Relaxed structures from a DFT study of an adlayer of atomic I on Ni/Si-terminated NiSi(111)

They can include metastable forms and reference structures, such as a clean host or a free molecule. Learned potentials proposed many of the starting structures, and made any amorphous part.

A slab (I7Ni42Si48), relaxed in rev-vdW-DF2 with the first 51 atoms held:
97
Lattice="12.2077 0 0 -3.6401 9.4845 0 0 0 25" pbc="T T F"
Si 10.925 0.632 6
Si 5.643 3.794 6
Si 0.36 6.955 6
Ni 10.224 2.833 6.214
Ni 4.942 5.995 6.214
Ni -0.341 9.156 6.214
Si 5.426 0.475 6.349
Si 0.144 3.637 6.349
Si 7.069 6.798 6.349
Si 1.746 1.488 6.425
Si 8.671 4.65 6.425
Si 3.389 7.811 6.425
Ni 3.874 2.291 6.56
Ni -1.409 5.453 6.56
Ni 5.516 8.614 6.56
Si 8.455 1.331 6.774
Si 3.172 4.492 6.774
Si -2.11 7.654 6.774
Ni 6.365 2.25 7.511
Ni 1.083 5.412 7.511
Ni 8.008 8.573 7.511
Ni -0.119 1.743 7.78
Ni 6.806 4.905 7.78
Ni 1.523 8.066 7.78
Si 9.998 2.662 8.517
Si 4.716 5.824 8.517
Si -0.567 8.985 8.517
Ni 2.372 1.702 8.731
Ni 9.297 4.863 8.731
Ni 4.015 8.025 8.731
Si 6.102 0.357 8.942
Si 4.499 2.505 8.866
Si 0.82 3.518 8.942
Si -0.783 5.667 8.866
Si 7.745 6.68 8.942
Si 6.142 8.828 8.866
Ni 8.229 1.16 9.077
Ni 2.947 4.321 9.077
Ni -2.336 7.483 9.077
Si 0.603 0.2 9.291
Si 7.528 3.361 9.291
Si 2.246 6.522 9.291
Ni 10.721 1.119 10.028
Ni 5.438 4.28 10.028
Ni 0.156 7.441 10.028
Ni 4.236 0.612 10.296
Ni -1.046 3.773 10.296
Ni 5.879 6.934 10.296
Si 2.147 1.531 11.033
Si 9.072 4.692 11.033
Si 3.789 7.854 11.033
Ni 1.418 3.732 11.227
Ni 8.381 6.908 11.183
Ni 6.709 0.582 11.261
Si 8.852 1.376 11.404
Si 5.163 2.396 11.401
Si 3.572 4.546 11.399
Si -0.131 5.55 11.421
Si -1.688 7.701 11.422
Ni 2.032 6.306 11.53
Si 6.818 8.708 11.461
Ni -3.239 9.47 11.536
Ni 7.301 3.209 11.636
Si -0.346 2.208 11.82
Si 6.644 5.419 11.777
Si 1.312 8.548 11.849
Ni 9.732 3.16 12.625
Ni 4.445 6.3 12.712
Ni -0.856 9.443 12.722
Ni 3.276 2.644 12.77
Ni -1.999 5.84 12.834
Ni 4.913 8.929 12.819
Si 8.221 6.731 13.544
Ni 5.695 2.448 13.627
Si 1.26 3.433 13.581
Ni 0.501 5.701 13.601
Si 6.549 0.295 13.697
Ni 7.399 8.921 13.664
Si 0.894 0.331 13.878
Si 2.534 6.635 13.869
Si 9.465 1.187 13.991
Ni -0.597 1.983 14.048
Si 7.819 2.984 14.043
Si 4.329 4.294 13.951
Ni 6.494 5.048 13.967
Ni 1.082 8.336 14.097
Si -1.093 4.228 14.175
Si -1.025 7.433 14.191
Si 3.989 1.101 14.348
Si 5.871 7.328 14.273
I 3.208 5.161 16.188
I 7.372 4.273 16.313
I 2.143 8.794 16.437
I -1.031 3.16 16.516
I 2.807 1.547 16.552
I -1.895 7.31 16.581
I 5.958 7.996 16.704

A slab (I7Ni42Si48), relaxed in rev-vdW-DF2 with the first 51 atoms held:
97
Lattice="12.2077 0 0 -3.6401 9.4845 0 0 0 25" pbc="T T F"
Si 10.925 0.632 6
Si 5.643 3.794 6
Si 0.36 6.955 6
Ni 10.224 2.833 6.214
Ni 4.942 5.995 6.214
Ni -0.341 9.156 6.214
Si 5.426 0.475 6.349
Si 0.144 3.637 6.349
Si 7.069 6.798 6.349
Si 1.746 1.488 6.425
Si 8.671 4.65 6.425
Si 3.389 7.811 6.425
Ni 3.874 2.291 6.56
Ni -1.409 5.453 6.56
Ni 5.516 8.614 6.56
Si 8.455 1.331 6.774
Si 3.172 4.492 6.774
Si -2.11 7.654 6.774
Ni 6.365 2.25 7.511
Ni 1.083 5.412 7.511
Ni 8.008 8.573 7.511
Ni -0.119 1.743 7.78
Ni 6.806 4.905 7.78
Ni 1.523 8.066 7.78
Si 9.998 2.662 8.517
Si 4.716 5.824 8.517
Si -0.567 8.985 8.517
Ni 2.372 1.702 8.731
Ni 9.297 4.863 8.731
Ni 4.015 8.025 8.731
Si 6.102 0.357 8.942
Si 4.499 2.505 8.866
Si 0.82 3.518 8.942
Si -0.783 5.667 8.866
Si 7.745 6.68 8.942
Si 6.142 8.828 8.866
Ni 8.229 1.16 9.077
Ni 2.947 4.321 9.077
Ni -2.336 7.483 9.077
Si 0.603 0.2 9.291
Si 7.528 3.361 9.291
Si 2.246 6.522 9.291
Ni 10.721 1.119 10.028
Ni 5.438 4.28 10.028
Ni 0.156 7.441 10.028
Ni 4.236 0.612 10.296
Ni -1.046 3.773 10.296
Ni 5.879 6.934 10.296
Si 2.147 1.531 11.033
Si 9.072 4.692 11.033
Si 3.789 7.854 11.033
Ni 6.724 0.583 11.247
Ni 8.356 6.912 11.195
Ni 1.413 3.714 11.251
Si 8.866 1.416 11.383
Si 5.152 2.401 11.39
Si 3.568 4.532 11.409
Si -1.713 7.694 11.396
Si 6.801 8.717 11.434
Si -0.113 5.545 11.454
Ni 2.045 6.313 11.531
Ni 7.306 3.206 11.599
Ni -3.254 9.482 11.565
Si -0.367 2.229 11.83
Si 6.617 5.404 11.789
Si 1.324 8.529 11.816
Ni 9.748 3.188 12.674
Ni 4.453 6.275 12.7
Ni -0.845 9.467 12.669
Ni 3.267 2.673 12.822
Ni -2.006 5.818 12.838
Ni 4.934 8.959 12.808
Si 8.148 6.61 13.532
Si 6.56 0.293 13.586
Ni 5.733 2.506 13.569
Ni 0.522 5.761 13.633
Ni 7.405 8.877 13.624
Si 1.262 3.522 13.656
Si 0.925 0.463 13.847
Si 2.574 6.621 13.87
Si 9.432 1.221 14.003
Si 7.829 3.083 14.008
Ni 6.416 5.028 13.977
Si -1.007 7.487 13.976
Ni -0.598 2.051 14.096
Si 4.24 4.284 14.139
Ni 1.111 8.312 14.069
Si 4.183 1.054 14.178
Si -1.092 4.309 14.33
Si 5.789 7.333 14.277
I -2.51 8.316 16.09
I 7.474 4.342 16.304
I 10.523 1.395 16.422
I 4.59 0.125 16.539
I 3.292 4.075 16.519
I 4.984 7.571 16.649
I -0.831 5.032 16.762

A slab (I8Ni42Si48), relaxed in rev-vdW-DF2 with the first 51 atoms held:
98
Lattice="12.2077 0 0 -3.6401 9.4845 0 0 0 25" pbc="T T F"
Si 10.925 0.632 6
Si 5.643 3.794 6
Si 0.36 6.955 6
Ni 10.224 2.833 6.214
Ni 4.942 5.995 6.214
Ni -0.341 9.156 6.214
Si 5.426 0.475 6.349
Si 0.144 3.637 6.349
Si 7.069 6.798 6.349
Si 1.746 1.488 6.425
Si 8.671 4.65 6.425
Si 3.389 7.811 6.425
Ni 3.874 2.291 6.56
Ni -1.409 5.453 6.56
Ni 5.516 8.614 6.56
Si 8.455 1.331 6.774
Si 3.172 4.492 6.774
Si -2.11 7.654 6.774
Ni 6.365 2.25 7.511
Ni 1.083 5.412 7.511
Ni 8.008 8.573 7.511
Ni -0.119 1.743 7.78
Ni 6.806 4.905 7.78
Ni 1.523 8.066 7.78
Si 9.998 2.662 8.517
Si 4.716 5.824 8.517
Si -0.567 8.985 8.517
Ni 2.372 1.702 8.731
Ni 9.297 4.863 8.731
Ni 4.015 8.025 8.731
Si 6.102 0.357 8.942
Si 4.499 2.505 8.866
Si 0.82 3.518 8.942
Si -0.783 5.667 8.866
Si 7.745 6.68 8.942
Si 6.142 8.828 8.866
Ni 8.229 1.16 9.077
Ni 2.947 4.321 9.077
Ni -2.336 7.483 9.077
Si 0.603 0.2 9.291
Si 7.528 3.361 9.291
Si 2.246 6.522 9.291
Ni 10.721 1.119 10.028
Ni 5.438 4.28 10.028
Ni 0.156 7.441 10.028
Ni 4.236 0.612 10.296
Ni -1.046 3.773 10.296
Ni 5.879 6.934 10.296
Si 2.147 1.531 11.033
Si 9.072 4.692 11.033
Si 3.789 7.854 11.033
Ni 8.367 6.916 11.192
Ni 6.722 0.572 11.274
Ni 1.4 3.731 11.266
Si 8.86 1.405 11.389
Si 5.168 2.393 11.389
Si 3.561 4.545 11.386
Si -1.698 7.691 11.422
Si 6.794 8.717 11.426
Si -0.116 5.55 11.467
Ni 2.035 6.326 11.537
Ni 7.303 3.203 11.633
Ni -3.25 9.466 11.557
Si -0.393 2.198 11.816
Si 6.662 5.412 11.766
Si 1.279 8.567 11.85
Ni 4.523 6.317 12.622
Ni 3.274 2.626 12.744
Ni 9.747 3.17 12.683
Ni -0.849 9.46 12.72
Ni -1.988 5.801 12.846
Ni 4.919 8.931 12.849
Si 8.194 6.615 13.542
Si 6.543 0.347 13.639
Ni 5.692 2.469 13.615
Si 1.227 3.316 13.589
Ni 0.653 5.687 13.639
Ni 7.396 8.861 13.603
Si 2.66 6.987 13.674
Si 4.328 4.31 13.844
Si 0.901 0.356 13.887
Si 9.425 1.19 14.011
Si 7.817 3.004 14.032
Ni 6.482 4.996 13.96
Si -0.954 7.438 14.015
Ni -0.603 1.99 14.099
Ni 1.068 8.448 14.177
Si -1.078 4.284 14.307
Si 5.873 7.28 14.281
Si 3.977 1.177 14.38
I 2.589 5.172 15.696
I -2.434 8.217 16.131
I 7.394 4.157 16.338
I 10.558 1.312 16.412
I 3.25 1.923 16.708
I 5.363 7.406 16.737
I 1.474 8.357 16.708
I -1.013 4.911 16.781

A slab (I8Ni42Si48), relaxed in rev-vdW-DF2 with the first 51 atoms held:
98
Lattice="12.2077 0 0 -3.6401 9.4845 0 0 0 25" pbc="T T F"
Si 10.925 0.632 6
Si 5.643 3.794 6
Si 0.36 6.955 6
Ni 10.224 2.833 6.214
Ni 4.942 5.995 6.214
Ni -0.341 9.156 6.214
Si 5.426 0.475 6.349
Si 0.144 3.637 6.349
Si 7.069 6.798 6.349
Si 1.746 1.488 6.425
Si 8.671 4.65 6.425
Si 3.389 7.811 6.425
Ni 3.874 2.291 6.56
Ni -1.409 5.453 6.56
Ni 5.516 8.614 6.56
Si 8.455 1.331 6.774
Si 3.172 4.492 6.774
Si -2.11 7.654 6.774
Ni 6.365 2.25 7.511
Ni 1.083 5.412 7.511
Ni 8.008 8.573 7.511
Ni -0.119 1.743 7.78
Ni 6.806 4.905 7.78
Ni 1.523 8.066 7.78
Si 9.998 2.662 8.517
Si 4.716 5.824 8.517
Si -0.567 8.985 8.517
Ni 2.372 1.702 8.731
Ni 9.297 4.863 8.731
Ni 4.015 8.025 8.731
Si 6.102 0.357 8.942
Si 4.499 2.505 8.866
Si 0.82 3.518 8.942
Si -0.783 5.667 8.866
Si 7.745 6.68 8.942
Si 6.142 8.828 8.866
Ni 8.229 1.16 9.077
Ni 2.947 4.321 9.077
Ni -2.336 7.483 9.077
Si 0.603 0.2 9.291
Si 7.528 3.361 9.291
Si 2.246 6.522 9.291
Ni 10.721 1.119 10.028
Ni 5.438 4.28 10.028
Ni 0.156 7.441 10.028
Ni 4.236 0.612 10.296
Ni -1.046 3.773 10.296
Ni 5.879 6.934 10.296
Si 2.147 1.531 11.033
Si 9.072 4.692 11.033
Si 3.789 7.854 11.033
Ni 1.407 3.727 11.246
Ni 8.372 6.915 11.189
Ni 6.721 0.575 11.279
Si 8.861 1.404 11.393
Si 5.162 2.394 11.389
Si 3.565 4.546 11.39
Si -0.12 5.547 11.437
Si -1.697 7.707 11.413
Si 6.797 8.715 11.43
Ni 2.038 6.322 11.541
Ni 7.303 3.204 11.629
Ni -3.252 9.472 11.556
Si -0.378 2.209 11.82
Si 6.651 5.412 11.765
Si 1.291 8.564 11.855
Ni 4.499 6.316 12.647
Ni 9.745 3.173 12.674
Ni -0.841 9.474 12.714
Ni 3.269 2.639 12.758
Ni -1.993 5.817 12.821
Ni 4.922 8.94 12.848
Si 8.19 6.617 13.532
Si 6.536 0.321 13.643
Ni 5.699 2.459 13.605
Si 1.227 3.395 13.593
Ni 0.568 5.738 13.597
Ni 7.407 8.876 13.6
Si 2.619 6.867 13.759
Si 0.911 0.419 13.861
Si 4.338 4.299 13.87
Si 9.435 1.196 14.02
Si 7.817 2.998 14.031
Ni 6.491 4.998 13.955
Si -0.984 7.47 14.004
Ni -0.606 2.022 14.093
Ni 1.075 8.414 14.173
Si -1.088 4.3 14.296
Si 5.878 7.295 14.276
Si 3.999 1.162 14.375
I 2.828 5.173 15.854
I -2.482 8.237 16.097
I 7.41 4.179 16.329
I 10.579 1.405 16.422
I 3.238 1.869 16.702
I -0.949 4.993 16.742
I 1.506 8.334 16.704
I 5.501 7.495 16.752

A slab (I8Ni42Si48), relaxed in rev-vdW-DF2 with the first 51 atoms held:
98
Lattice="12.2077 0 0 -3.6401 9.4845 0 0 0 25" pbc="T T F"
Si 10.925 0.632 6
Si 5.643 3.794 6
Si 0.36 6.955 6
Ni 10.224 2.833 6.214
Ni 4.942 5.995 6.214
Ni -0.341 9.156 6.214
Si 5.426 0.475 6.349
Si 0.144 3.637 6.349
Si 7.069 6.798 6.349
Si 1.746 1.488 6.425
Si 8.671 4.65 6.425
Si 3.389 7.811 6.425
Ni 3.874 2.291 6.56
Ni -1.409 5.453 6.56
Ni 5.516 8.614 6.56
Si 8.455 1.331 6.774
Si 3.172 4.492 6.774
Si -2.11 7.654 6.774
Ni 6.365 2.25 7.511
Ni 1.083 5.412 7.511
Ni 8.008 8.573 7.511
Ni -0.119 1.743 7.78
Ni 6.806 4.905 7.78
Ni 1.523 8.066 7.78
Si 9.998 2.662 8.517
Si 4.716 5.824 8.517
Si -0.567 8.985 8.517
Ni 2.372 1.702 8.731
Ni 9.297 4.863 8.731
Ni 4.015 8.025 8.731
Si 6.102 0.357 8.942
Si 4.499 2.505 8.866
Si 0.82 3.518 8.942
Si -0.783 5.667 8.866
Si 7.745 6.68 8.942
Si 6.142 8.828 8.866
Ni 8.229 1.16 9.077
Ni 2.947 4.321 9.077
Ni -2.336 7.483 9.077
Si 0.603 0.2 9.291
Si 7.528 3.361 9.291
Si 2.246 6.522 9.291
Ni 10.721 1.119 10.028
Ni 5.438 4.28 10.028
Ni 0.156 7.441 10.028
Ni 4.236 0.612 10.296
Ni -1.046 3.773 10.296
Ni 5.879 6.934 10.296
Si 2.147 1.531 11.033
Si 9.072 4.692 11.033
Si 3.789 7.854 11.033
Ni 8.367 6.916 11.192
Ni 6.722 0.572 11.274
Ni 1.4 3.731 11.266
Si 8.86 1.405 11.389
Si 5.168 2.393 11.388
Si 3.561 4.545 11.386
Si -1.698 7.691 11.422
Si 6.794 8.717 11.426
Si -0.116 5.55 11.466
Ni 2.035 6.326 11.537
Ni 7.304 3.203 11.633
Ni -3.25 9.466 11.557
Si -0.393 2.197 11.816
Si 6.662 5.413 11.766
Si 1.278 8.567 11.85
Ni 4.524 6.317 12.622
Ni 3.274 2.625 12.744
Ni 9.747 3.17 12.684
Ni -0.85 9.46 12.72
Ni -1.988 5.801 12.847
Ni 4.918 8.931 12.85
Si 8.195 6.616 13.543
Si 6.542 0.346 13.639
Ni 5.692 2.468 13.615
Si 1.227 3.315 13.59
Ni 0.652 5.687 13.638
Ni 7.395 8.861 13.603
Si 2.66 6.987 13.675
Si 4.328 4.309 13.843
Si 0.901 0.353 13.888
Si 9.424 1.191 14.011
Si 7.816 3.003 14.033
Ni 6.483 4.997 13.961
Si -0.954 7.437 14.015
Ni -0.602 1.989 14.099
Ni 1.068 8.446 14.177
Si -1.078 4.283 14.308
Si 5.873 7.28 14.282
Si 3.978 1.176 14.379
I 2.595 5.174 15.699
I -2.429 8.214 16.134
I 7.393 4.154 16.339
I 10.559 1.309 16.411
I 3.252 1.92 16.707
I 5.363 7.406 16.739
I 1.475 8.357 16.709
I -1.013 4.907 16.782

A slab (I8Ni42Si48), relaxed in rev-vdW-DF2 with the first 51 atoms held:
98
Lattice="12.2077 0 0 -3.6401 9.4845 0 0 0 25" pbc="T T F"
Si 10.925 0.632 6
Si 5.643 3.794 6
Si 0.36 6.955 6
Ni 10.224 2.833 6.214
Ni 4.942 5.995 6.214
Ni -0.341 9.156 6.214
Si 5.426 0.475 6.349
Si 0.144 3.637 6.349
Si 7.069 6.798 6.349
Si 1.746 1.488 6.425
Si 8.671 4.65 6.425
Si 3.389 7.811 6.425
Ni 3.874 2.291 6.56
Ni -1.409 5.453 6.56
Ni 5.516 8.614 6.56
Si 8.455 1.331 6.774
Si 3.172 4.492 6.774
Si -2.11 7.654 6.774
Ni 6.365 2.25 7.511
Ni 1.083 5.412 7.511
Ni 8.008 8.573 7.511
Ni -0.119 1.743 7.78
Ni 6.806 4.905 7.78
Ni 1.523 8.066 7.78
Si 9.998 2.662 8.517
Si 4.716 5.824 8.517
Si -0.567 8.985 8.517
Ni 2.372 1.702 8.731
Ni 9.297 4.863 8.731
Ni 4.015 8.025 8.731
Si 6.102 0.357 8.942
Si 4.499 2.505 8.866
Si 0.82 3.518 8.942
Si -0.783 5.667 8.866
Si 7.745 6.68 8.942
Si 6.142 8.828 8.866
Ni 8.229 1.16 9.077
Ni 2.947 4.321 9.077
Ni -2.336 7.483 9.077
Si 0.603 0.2 9.291
Si 7.528 3.361 9.291
Si 2.246 6.522 9.291
Ni 10.721 1.119 10.028
Ni 5.438 4.28 10.028
Ni 0.156 7.441 10.028
Ni 4.236 0.612 10.296
Ni -1.046 3.773 10.296
Ni 5.879 6.934 10.296
Si 2.147 1.531 11.033
Si 9.072 4.692 11.033
Si 3.789 7.854 11.033
Ni 1.433 3.746 11.205
Ni 8.387 6.91 11.217
Ni 6.678 0.557 11.318
Si 8.834 1.356 11.419
Si 5.163 2.39 11.396
Si 3.568 4.537 11.39
Si -0.119 5.548 11.436
Si -1.695 7.724 11.382
Si 6.793 8.715 11.419
Ni 0.374 0.046 11.605
Ni 7.316 3.208 11.615
Ni 2.034 6.316 11.564
Si -0.313 2.246 11.78
Si 6.637 5.403 11.75
Si 1.266 8.539 11.829
Ni 9.773 3.149 12.637
Ni 2.803 0.006 12.667
Ni 4.471 6.288 12.659
Ni 3.272 2.639 12.807
Ni -1.983 5.763 12.834
Ni 4.878 8.898 12.862
Si 1.253 3.465 13.55
Ni 5.758 2.454 13.559
Ni 0.503 5.726 13.612
Si 8.224 6.638 13.561
Ni 7.334 8.823 13.603
Si 2.609 6.832 13.837
Si 4.328 4.295 13.903
Ni 6.497 4.978 13.931
Si 9.5 1.16 13.964
Ni -0.507 1.837 13.958
Si 7.877 2.946 13.992
Si -1.154 7.505 14.01
Si -2.748 9.343 13.98
Si 6.6 0.266 14.069
Ni 0.998 8.329 14.075
Si 4.119 1.101 14.315
Si -1.061 4.14 14.274
Si 5.907 7.23 14.293
I 3.071 5.373 16.071
I 7.241 4.087 16.244
I 0.385 0.963 16.277
I -0.036 7.686 16.408
I 7.161 0.211 16.6
I 3.876 1.906 16.713
I -1.341 4.217 16.779
I 6.348 7.533 16.776

A slab (I9Ni42Si48), relaxed in rev-vdW-DF2 with the first 51 atoms held:
99
Lattice="12.2077 0 0 -3.6401 9.4845 0 0 0 25" pbc="T T F"
Si 10.925 0.632 6
Si 5.643 3.794 6
Si 0.36 6.955 6
Ni 10.224 2.833 6.214
Ni 4.942 5.995 6.214
Ni -0.341 9.156 6.214
Si 5.426 0.475 6.349
Si 0.144 3.637 6.349
Si 7.069 6.798 6.349
Si 1.746 1.488 6.425
Si 8.671 4.65 6.425
Si 3.389 7.811 6.425
Ni 3.874 2.291 6.56
Ni -1.409 5.453 6.56
Ni 5.516 8.614 6.56
Si 8.455 1.331 6.774
Si 3.172 4.492 6.774
Si -2.11 7.654 6.774
Ni 6.365 2.25 7.511
Ni 1.083 5.412 7.511
Ni 8.008 8.573 7.511
Ni -0.119 1.743 7.78
Ni 6.806 4.905 7.78
Ni 1.523 8.066 7.78
Si 9.998 2.662 8.517
Si 4.716 5.824 8.517
Si -0.567 8.985 8.517
Ni 2.372 1.702 8.731
Ni 9.297 4.863 8.731
Ni 4.015 8.025 8.731
Si 6.102 0.357 8.942
Si 4.499 2.505 8.866
Si 0.82 3.518 8.942
Si -0.783 5.667 8.866
Si 7.745 6.68 8.942
Si 6.142 8.828 8.866
Ni 8.229 1.16 9.077
Ni 2.947 4.321 9.077
Ni -2.336 7.483 9.077
Si 0.603 0.2 9.291
Si 7.528 3.361 9.291
Si 2.246 6.522 9.291
Ni 10.721 1.119 10.028
Ni 5.438 4.28 10.028
Ni 0.156 7.441 10.028
Ni 4.236 0.612 10.296
Ni -1.046 3.773 10.296
Ni 5.879 6.934 10.296
Si 2.147 1.531 11.033
Si 9.072 4.692 11.033
Si 3.789 7.854 11.033
Ni 6.709 0.569 11.223
Ni 1.426 3.731 11.223
Ni 8.351 6.892 11.224
Si 8.866 1.39 11.402
Si 5.166 2.389 11.422
Si 3.583 4.551 11.402
Si -0.117 5.55 11.421
Si -1.7 7.712 11.402
Si 6.808 8.712 11.421
Ni 7.323 3.152 11.552
Ni 2.04 6.313 11.552
Ni -3.243 9.475 11.552
Si -0.34 2.232 11.847
Si 6.585 5.393 11.846
Si 1.303 8.555 11.846
Ni 2.829 0.01 12.689
Ni 9.754 3.172 12.689
Ni 4.471 6.333 12.689
Ni 3.272 2.66 12.78
Ni -2.011 5.822 12.78
Ni 4.914 8.984 12.78
Si 6.516 0.305 13.573
Ni 5.801 2.561 13.598
Si 1.233 3.466 13.573
Ni 0.518 5.722 13.598
Si 8.159 6.629 13.574
Ni 7.443 8.884 13.597
Si 0.927 0.497 13.806
Si 7.853 3.659 13.805
Si 2.57 6.819 13.805
Si 9.578 1.153 13.954
Si 4.295 4.314 13.954
Si -0.986 7.475 13.954
Ni -0.569 2.089 14.177
Ni 6.356 5.251 14.176
Ni 1.075 8.412 14.176
Si 4.117 1.185 14.343
Si -1.165 4.346 14.343
Si 5.76 7.508 14.342
I 8.122 2.075 15.964
I 2.84 5.236 15.965
I -2.44 8.398 15.965
I -0.434 1.782 16.742
I 3.615 1.919 16.709
I 6.493 4.946 16.74
I -1.666 5.081 16.709
I 1.213 8.107 16.74
I 5.255 8.243 16.707

A slab (I9Ni42Si48), relaxed in rev-vdW-DF2 with the first 51 atoms held:
99
Lattice="12.2077 0 0 -3.6401 9.4845 0 0 0 25" pbc="T T F"
Si 10.925 0.632 6
Si 5.643 3.794 6
Si 0.36 6.955 6
Ni 10.224 2.833 6.214
Ni 4.942 5.995 6.214
Ni -0.341 9.156 6.214
Si 5.426 0.475 6.349
Si 0.144 3.637 6.349
Si 7.069 6.798 6.349
Si 1.746 1.488 6.425
Si 8.671 4.65 6.425
Si 3.389 7.811 6.425
Ni 3.874 2.291 6.56
Ni -1.409 5.453 6.56
Ni 5.516 8.614 6.56
Si 8.455 1.331 6.774
Si 3.172 4.492 6.774
Si -2.11 7.654 6.774
Ni 6.365 2.25 7.511
Ni 1.083 5.412 7.511
Ni 8.008 8.573 7.511
Ni -0.119 1.743 7.78
Ni 6.806 4.905 7.78
Ni 1.523 8.066 7.78
Si 9.998 2.662 8.517
Si 4.716 5.824 8.517
Si -0.567 8.985 8.517
Ni 2.372 1.702 8.731
Ni 9.297 4.863 8.731
Ni 4.015 8.025 8.731
Si 6.102 0.357 8.942
Si 4.499 2.505 8.866
Si 0.82 3.518 8.942
Si -0.783 5.667 8.866
Si 7.745 6.68 8.942
Si 6.142 8.828 8.866
Ni 8.229 1.16 9.077
Ni 2.947 4.321 9.077
Ni -2.336 7.483 9.077
Si 0.603 0.2 9.291
Si 7.528 3.361 9.291
Si 2.246 6.522 9.291
Ni 10.721 1.119 10.028
Ni 5.438 4.28 10.028
Ni 0.156 7.441 10.028
Ni 4.236 0.612 10.296
Ni -1.046 3.773 10.296
Ni 5.879 6.934 10.296
Si 2.147 1.531 11.033
Si 9.072 4.692 11.033
Si 3.789 7.854 11.033
Ni 1.416 3.724 11.235
Ni 8.367 6.914 11.176
Ni 6.691 0.566 11.312
Si 8.841 1.368 11.406
Si 5.172 2.391 11.387
Si 3.572 4.535 11.388
Si -0.106 5.546 11.417
Si -1.7 7.699 11.39
Ni 2.049 6.312 11.55
Si 6.776 8.714 11.474
Ni 7.314 3.199 11.623
Ni -3.26 9.458 11.552
Si 6.631 5.396 11.737
Si -0.365 2.209 11.801
Si 1.309 8.553 11.873
Ni 9.754 3.158 12.648
Ni 4.487 6.303 12.649
Ni -0.811 9.459 12.676
Ni 3.277 2.633 12.756
Ni -1.993 5.787 12.785
Ni 4.876 8.948 12.915
Si 8.177 6.56 13.487
Ni 5.713 2.446 13.589
Si 1.242 3.425 13.581
Ni 0.563 5.735 13.581
Ni 7.455 8.839 13.636
Si 0.961 0.514 13.772
Si 2.632 6.883 13.79
Si 4.331 4.28 13.892
Ni 6.463 5.006 13.921
Si -1.02 7.451 13.936
Si 9.46 1.197 14.024
Si 7.833 2.999 14.005
Si 6.611 0.349 14.134
Ni -0.598 2.033 14.068
Ni 1.026 8.358 14.202
Si 4.025 1.124 14.348
Si -1.088 4.294 14.277
Si 5.858 7.293 14.272
I 2.87 5.171 15.906
I -2.7 8.157 15.916
I 7.57 4.434 16.191
I 10.733 1.365 16.409
I 3.071 1.765 16.628
I 6.977 0.851 16.713
I -1.034 4.899 16.744
I 0.886 7.93 16.731
I 5.617 7.417 16.779

A slab (I9Ni42Si48), relaxed in rev-vdW-DF2 with the first 51 atoms held:
99
Lattice="12.2077 0 0 -3.6401 9.4845 0 0 0 25" pbc="T T F"
Si 10.925 0.632 6
Si 5.643 3.794 6
Si 0.36 6.955 6
Ni 10.224 2.833 6.214
Ni 4.942 5.995 6.214
Ni -0.341 9.156 6.214
Si 5.426 0.475 6.349
Si 0.144 3.637 6.349
Si 7.069 6.798 6.349
Si 1.746 1.488 6.425
Si 8.671 4.65 6.425
Si 3.389 7.811 6.425
Ni 3.874 2.291 6.56
Ni -1.409 5.453 6.56
Ni 5.516 8.614 6.56
Si 8.455 1.331 6.774
Si 3.172 4.492 6.774
Si -2.11 7.654 6.774
Ni 6.365 2.25 7.511
Ni 1.083 5.412 7.511
Ni 8.008 8.573 7.511
Ni -0.119 1.743 7.78
Ni 6.806 4.905 7.78
Ni 1.523 8.066 7.78
Si 9.998 2.662 8.517
Si 4.716 5.824 8.517
Si -0.567 8.985 8.517
Ni 2.372 1.702 8.731
Ni 9.297 4.863 8.731
Ni 4.015 8.025 8.731
Si 6.102 0.357 8.942
Si 4.499 2.505 8.866
Si 0.82 3.518 8.942
Si -0.783 5.667 8.866
Si 7.745 6.68 8.942
Si 6.142 8.828 8.866
Ni 8.229 1.16 9.077
Ni 2.947 4.321 9.077
Ni -2.336 7.483 9.077
Si 0.603 0.2 9.291
Si 7.528 3.361 9.291
Si 2.246 6.522 9.291
Ni 10.721 1.119 10.028
Ni 5.438 4.28 10.028
Ni 0.156 7.441 10.028
Ni 4.236 0.612 10.296
Ni -1.046 3.773 10.296
Ni 5.879 6.934 10.296
Si 2.147 1.531 11.033
Si 9.072 4.692 11.033
Si 3.789 7.854 11.033
Ni 6.699 0.563 11.234
Ni 1.443 3.751 11.175
Ni 8.334 6.889 11.309
Si 8.854 1.373 11.389
Si 5.175 2.385 11.416
Si 3.583 4.539 11.392
Si -1.725 7.693 11.405
Si 6.815 8.714 11.387
Ni 7.332 3.151 11.549
Si -0.149 5.553 11.47
Ni 0.389 0.038 11.622
Ni 2.022 6.298 11.551
Si -0.293 2.236 11.739
Si 1.28 8.532 11.802
Si 6.592 5.392 11.875
Ni -0.811 9.482 12.649
Ni 9.768 3.141 12.651
Ni 4.471 6.299 12.68
Ni 3.289 2.629 12.787
Ni 4.921 8.955 12.757
Ni -2.049 5.788 12.912
Si 1.252 3.409 13.489
Si 6.526 0.266 13.581
Ni 5.843 2.575 13.58
Ni 0.522 5.688 13.632
Ni 7.357 8.77 13.589
Si 7.913 3.712 13.795
Si 2.601 6.83 13.778
Si 9.616 1.117 13.893
Ni -0.46 1.848 13.922
Si 4.264 4.29 13.94
Si -1.105 7.522 14.022
Si -2.732 9.324 14.006
Si 8.253 6.671 14.131
Ni 1.047 8.356 14.067
Ni 6.311 5.194 14.203
Si 4.196 1.132 14.277
Si -1.068 4.135 14.272
Si 5.671 7.446 14.349
I 8.165 2.003 15.915
I 2.599 4.992 15.929
I 0.656 1.276 16.19
I 0.172 7.688 16.408
I 4.722 8.087 16.631
I 4.261 1.736 16.746
I 6.186 4.769 16.735
I 8.625 7.177 16.71
I -1.301 4.258 16.778
